Relaxed crystal structures

Dy3Ni19B10 (C2/m), relaxed in r2SCAN:
{"group": "C2/m", "cell": {"a": 13.049, "b": 8.655, "c": 5.723, "beta": 91.45}, "sites": [["Dy", "2a", 0, 0, 0], ["Dy", "4i", 0.3741, 0, 0.6122], ["Ni", "2c", 0, 0, 0.5], ["Ni", "4i", 0.1624, 0, 0.7022], ["Ni", "4i", 0.1835, 0, 0.2702], ["Ni", "4i", 0.378, 0, 0.1252], ["Ni", "8j", 0.0298, 0.2584, 0.6988], ["Ni", "8j", 0.1278, 0.2498, 0.0739], ["Ni", "8j", 0.2184, 0.2636, 0.6984], ["B", "4g", 0, 0.3826, 0], ["B", "8j", 0.118, 0.182, 0.4301], ["B", "8j", 0.2457, 0.104, 0.9741]]}

Dy3Ni6Al2 (Im-3m), relaxed in r2SCAN:
{"group": "Im-3m", "cell": {"a": 8.848}, "sites": [["Dy", "12e", 0.2942, 0, 0], ["Ni", "24h", 0, 0.3341, 0.3341], ["Al", "8c", 0.25, 0.25, 0.25]]}

Dy8H (P-3m1), relaxed in r2SCAN:
{"group": "P-3m1", "cell": {"a": 7.21, "c": 5.677}, "sites": [["Dy", "6i", 0.1658, 0.8342, 0.2516], ["Dy", "2d", "1/3", "2/3", 0.7627], ["H", "1a", 0, 0, 0]]}

Dy3Ni6Si2 (Im-3m), relaxed in r2SCAN:
{"group": "Im-3m", "cell": {"a": 8.698}, "sites": [["Dy", "12e", 0.2872, 0, 0], ["Ni", "24h", 0, 0.3301, 0.3301], ["Si", "8c", 0.25, 0.25, 0.25]]}

Dy3Ni6Ga2 (Im-3m), relaxed in r2SCAN:
{"group": "Im-3m", "cell": {"a": 8.815}, "sites": [["Dy", "12e", 0.2927, 0, 0], ["Ni", "24h", 0, 0.336, 0.336], ["Ga", "8c", 0.25, 0.25, 0.25]]}

Dy6Ni16Si7 (Fm-3m), relaxed in r2SCAN:
{"group": "Fm-3m", "cell": {"a": 11.663}, "sites": [["Dy", "24e", 0.2112, 0, 0], ["Ni", "32f", 0.1721, 0.1721, 0.1721], ["Ni", "32f", 0.3788, 0.3788, 0.3788], ["Si", "4b", 0.5, 0.5, 0.5], ["Si", "24d", 0, 0.25, 0.25]]}

DyNi2Si (Pnma), no spin, relaxed in r2SCAN:
{"group": "Pnma", "cell": {"a": 7.015, "b": 6.293, "c": 5.403}, "sites": [["Dy", "4c", 0.0318, 0.25, 0.1529], ["Ni", "8d", 0.1693, 0.0573, 0.5886], ["Si", "4c", 0.375, 0.25, 0.8472]]}

Dy6Ni16Ge7 (Fm-3m), relaxed in r2SCAN:
{"group": "Fm-3m", "cell": {"a": 11.846}, "sites": [["Dy", "24e", 0.2128, 0, 0], ["Ni", "32f", 0.1724, 0.1724, 0.1724], ["Ni", "32f", 0.378, 0.378, 0.378], ["Ge", "4b", 0.5, 0.5, 0.5], ["Ge", "24d", 0, 0.25, 0.25]]}

Dy6Ni16Ga7 (Fm-3m), relaxed in r2SCAN:
{"group": "Fm-3m", "cell": {"a": 11.911}, "sites": [["Dy", "24e", 0.2181, 0, 0], ["Ni", "32f", 0.1735, 0.1735, 0.1735], ["Ni", "32f", 0.3756, 0.3756, 0.3756], ["Ga", "4b", 0.5, 0.5, 0.5], ["Ga", "24d", 0, 0.25, 0.25]]}

Dy6Ni16Si7 (Fm-3m), relaxed in r2SCAN:
{"group": "Fm-3m", "cell": {"a": 11.852}, "sites": [["Dy", "24e", 0.2288, 0, 0], ["Ni", "32f", 0.1711, 0.1711, 0.1711], ["Ni", "32f", 0.3714, 0.3714, 0.3714], ["Si", "4a", 0, 0, 0], ["Si", "24d", 0, 0.25, 0.25]]}

Dy6Ni16Si7 (R3m), relaxed in r2SCAN:
{"group": "R3m", "cell": {"a": 8.324, "c": 20.005}, "sites": [["Dy", "9b", 0.1391, 0.8609, 0.0704], ["Dy", "9b", 0.8589, 0.1411, 0.9283], ["Ni", "3a", 0, 0, 0.1728], ["Ni", "3a", 0, 0, 0.8282], ["Ni", "9b", 0.77, 0.23, 0.0568], ["Ni", "9b", 0.2308, 0.7692, 0.945], ["Si", "3a", 0, 0, 0.3754], ["Ni", "3a", 0, 0, 0.6167], ["Ni", "9b", 0.499, 0.501, 0.1247], ["Ni", "9b", 0.5036, 0.4964, 0.874], ["Ni", "3a", 0, 0, 0.4897], ["Si", "9b", 0.8335, 0.1665, 0.1663], ["Si", "9b", 0.1726, 0.8274, 0.3305]]}
